Relaxed structures from a DFT study of a free-standing 2.9 nm thick (110) film of Mo (Im-3m); 13 atomic layers, with 7.1 H atoms/nm² adsorbed in an ordered layer on the top face

They can include metastable forms, forms that only their symmetry keeps from distorting, and reference structures, such as a clean host or a free molecule. Many lattices were held, and may come from another functional.

A film (1 H and 26 Mo atoms), relaxed in PBEsol:
27
Lattice="1.821 2.5753 0 -3.642 2.5753 0 0 0 41.8" pbc="T T F"
Mo -0.031 0.027 7.848
Mo -0.943 2.603 7.851
Mo -1.855 1.315 9.937
Mo 0.877 1.315 9.938
Mo -0.038 0.03 12.146
Mo -0.949 2.605 12.146
Mo -1.865 1.32 14.345
Mo 0.867 1.32 14.346
Mo -0.05 0.037 16.538
Mo -0.961 2.613 16.538
Mo -1.876 1.332 18.736
Mo 0.855 1.332 18.738
Mo -0.06 0.05 20.93
Mo -0.97 2.626 20.931
Mo -1.884 1.342 23.125
Mo 0.848 1.342 23.127
Mo -0.066 0.055 25.325
Mo -0.977 2.63 25.328
Mo -1.891 1.342 27.517
Mo 0.84 1.342 27.519
Mo -0.073 0.055 29.717
Mo -0.984 2.63 29.719
Mo -1.89 1.341 31.912
Mo 0.836 1.344 31.935
Mo -0.079 0.058 34.03
Mo -0.955 2.61 34.074
H -2.406 1.704 35.115

A film (1 H and 26 Mo atoms), relaxed in r2SCAN:
27
Lattice="1.821 2.5753 0 -3.642 2.5753 0 0 0 41.8" pbc="T T F"
Mo -0.006 0.018 7.603
Mo -0.917 2.594 7.6
Mo -1.827 1.306 9.726
Mo 0.904 1.306 9.725
Mo -0.007 0.019 11.97
Mo -0.917 2.594 11.97
Mo -1.828 1.306 14.205
Mo 0.904 1.306 14.204
Mo -0.007 0.019 16.433
Mo -0.917 2.594 16.431
Mo -1.829 1.307 18.663
Mo 0.903 1.307 18.661
Mo -0.008 0.02 20.893
Mo -0.919 2.595 20.89
Mo -1.83 1.308 23.122
Mo 0.902 1.307 23.119
Mo -0.009 0.02 25.354
Mo -0.92 2.596 25.35
Mo -1.831 1.309 27.582
Mo 0.901 1.309 27.578
Mo -0.012 0.022 29.816
Mo -0.92 2.596 29.813
Mo 0.907 1.304 32.047
Mo -1.829 1.307 32.065
Mo -3.613 2.568 34.235
Mo -0.924 2.599 34.2
H 0.391 1.669 35.291
